Relaxed structures from a DFT study of these cases:
- a Si dangling bond (backed by three O) with added F near the interface of SiO2 on Si(001) (model 3)
- a Si dangling bond (backed by three O) near the interface of SiO2 on Si(001) (model 3)

They can include metastable forms and reference structures, such as a clean host or a free molecule. Learned potentials proposed many of the starting structures, and made any amorphous part.

A periodic cell (H6O69Si133), relaxed in r2SCAN:
208
Lattice="10.8886 0 0 0 10.8886 0 0.5359 0.1607 30.0152" pbc="T T T"
O 2.805 8.206 0.145
O 8.303 2.718 0.258
Si 4.387 4.107 0.616
Si 1.65 7.112 0.595
Si 3.928 9.326 0.616
Si 1.28 1.311 0.715
Si 9.135 9.117 0.733
Si 7.235 1.574 0.785
Si 7.444 7.393 0.763
Si 9.401 3.795 0.86
Si 2.81 5.417 1.836
Si 5.568 8.221 1.94
Si 2.825 0.051 1.96
Si 8.296 5.538 1.987
Si 0.082 8.217 1.961
Si 5.658 2.783 2.058
Si 8.293 10.853 2.098
Si 10.918 2.632 2.179
Si 4.217 1.395 3.331
Si 1.48 4.099 3.319
Si 4.21 6.77 3.256
Si 1.448 9.58 3.338
Si 6.96 4.176 3.408
Si 9.705 6.806 3.379
Si 6.833 9.574 3.409
Si 9.621 1.276 3.521
Si 2.842 8.163 4.629
Si 2.845 2.749 4.693
Si 0.154 5.445 4.736
Si 5.54 5.481 4.729
Si 8.27 8.178 4.694
Si 5.524 0.05 4.765
Si 8.28 2.748 4.76
Si 0.138 10.855 4.815
Si 1.494 1.385 6.092
Si 6.905 1.402 6.113
Si 4.195 4.104 6.081
Si 9.671 4.086 6.098
Si 1.511 6.826 6.065
Si 6.92 6.833 6.084
Si 4.165 9.526 6.061
Si 9.622 9.506 6.113
Si 8.288 5.45 7.429
Si 5.549 8.195 7.438
Si 11.01 8.153 7.438
Si 2.83 10.893 7.441
Si 11.018 2.725 7.466
Si 5.552 2.757 7.457
Si 2.85 5.468 7.45
Si 8.277 10.908 7.454
Si 4.191 1.38 8.787
Si 9.643 1.369 8.832
Si 1.495 4.09 8.809
Si 6.934 4.102 8.813
Si 4.21 6.828 8.824
Si 9.658 6.792 8.796
Si 1.463 9.532 8.802
Si 6.901 9.557 8.81
Si 8.277 8.159 10.121
Si 2.861 2.734 10.171
Si 8.279 2.739 10.194
Si 11.014 5.431 10.16
Si 5.585 5.463 10.176
Si 2.83 8.192 10.176
Si 5.537 10.938 10.158
Si 11.006 10.883 10.18
Si 1.506 1.36 11.52
Si 6.869 1.403 11.549
Si 4.235 4.094 11.539
Si 9.665 4.093 11.549
Si 1.49 6.78 11.519
Si 6.952 6.82 11.535
Si 9.613 9.5 11.495
Si 4.18 9.593 11.525
Si 10.949 8.093 12.835
Si 5.57 8.228 12.817
Si 8.207 10.848 12.815
Si 11.047 2.713 12.866
Si 2.897 5.457 12.893
Si 8.311 5.458 12.924
Si 5.554 2.779 12.988
Si 2.839 10.93 12.951
Si 9.592 1.315 14.079
Si 1.42 9.441 14.133
Si 1.552 4.06 14.229
Si 4.271 6.897 14.207
Si 6.96 4.162 14.348
Si 9.653 6.795 14.336
Si 6.878 9.528 14.259
Si 4.194 1.414 14.383
Si 10.874 10.752 15.4
Si 8.369 2.679 15.54
Si 2.806 8.181 15.524
Si 11.091 5.392 15.597
Si 8.251 8.194 15.648
Si 5.755 5.762 15.651
Si 5.573 10.907 15.68
Si 3.039 2.98 15.756
O 1.055 0.874 16.128
Si 10.103 3.646 16.793
Si 7.257 1.152 16.932
Si 4.208 4.634 16.866
Si 1.782 6.567 16.892
Si 3.995 9.637 16.894
Si 9.391 9.755 16.916
Si 0.82 2.013 17.256
O 2.334 2.614 17.251
Si 6.901 7.128 17.256
O 3.004 5.612 17.428
O 8.339 10.91 17.446
H 3.088 10.567 17.623
O 5 4.007 18.144
O 6.736 1.992 18.233
H 9.702 4.023 18.16
O 1.064 7.213 18.203
O 9.979 8.996 18.251
Si 5.364 8.525 18.382
O 11.217 1.243 18.592
Si 6.293 3.403 18.888
O 7.54 4.45 18.91
O 9.547 6.427 18.935
Si 10.603 7.667 18.955
Si 7.971 6.016 19.129
O 5.993 9.785 19.255
O 4.733 7.496 19.507
Si 10.898 1.195 20.168
O 5.824 3.122 20.392
O 9.299 1.101 20.486
O 11.023 8.082 20.46
O 7.718 6.316 20.721
Si 5.636 10.357 20.736
O 4.68 0.765 20.757
O 0.61 2.541 20.808
O 0.684 10.724 20.753
O 3.242 2.901 21.019
Si 4.519 7.628 21.114
Si 4.721 2.311 21.242
Si 10.929 9.387 21.411
O 7.022 10.809 21.417
O 1.545 4.868 21.516
O 3.002 7.181 21.45
O 4.854 9.167 21.524
Si 8.582 0.193 21.635
Si 1.795 3.255 21.641
O 9.352 9.659 21.684
O 5.503 6.666 21.95
Si 6.996 6.101 22.165
Si 2.334 6.011 22.352
O 6.976 4.543 22.629
O 5.235 2.483 22.769
O 0.804 9.12 22.8
O 8.765 0.952 23.045
O 3.524 5.228 23.109
O 1.821 2.695 23.157
O 7.685 6.955 23.361
O 1.378 6.659 23.476
Si 6.21 3.48 23.599
H 1.068 2.753 23.749
Si 0.669 8.019 23.974
O 10.017 7.686 24.228
O 7.242 2.562 24.44
Si 8.118 1.206 24.497
O 5.348 4.321 24.677
Si 3.954 5.129 24.652
Si 8.572 7.196 24.693
O 7.225 10.804 24.933
O 4.153 6.615 25.253
O 1.315 8.584 25.324
O 2.768 4.354 25.407
O 9.367 1.444 25.499
O 8.701 5.792 25.511
O 7.974 8.357 25.665
O 5.461 8.866 25.753
H 2.82 10.557 25.83
Si 6.919 9.561 25.937
O 0.773 2.725 26.084
Si 4.578 7.664 26.406
Si 2.147 9.406 26.44
Si 10.191 2.246 26.628
Si 2.054 3.585 26.609
O 9.376 3.605 26.986
Si 8.974 5.183 26.988
O 3.259 8.365 27.04
O 3.132 2.596 27.298
O 5.309 4.138 27.414
O 6.979 10.187 27.438
O 5.419 6.822 27.52
O 1.129 9.947 27.581
O 5.387 1.431 27.726
O 1.61 4.707 27.674
O 10.197 6.031 27.662
O 7.618 5.348 27.845
O 10.415 1.204 27.854
Si 4.575 2.804 27.994
Si 6.03 5.433 28.095
Si 6.165 0.224 28.49
Si 0.563 5.531 28.571
Si 11.046 10.772 28.575
O 9.915 9.767 29.173
O 1.37 6.742 29.277
H 7.692 7.304 29.347
O 5.103 10.178 29.285
O 7.204 0.93 29.498
O 4.412 3.099 29.583
H 2.325 2.416 29.732
O 10.852 4.505 29.651
O 5.756 5.351 29.7
O 0.959 0.347 29.896
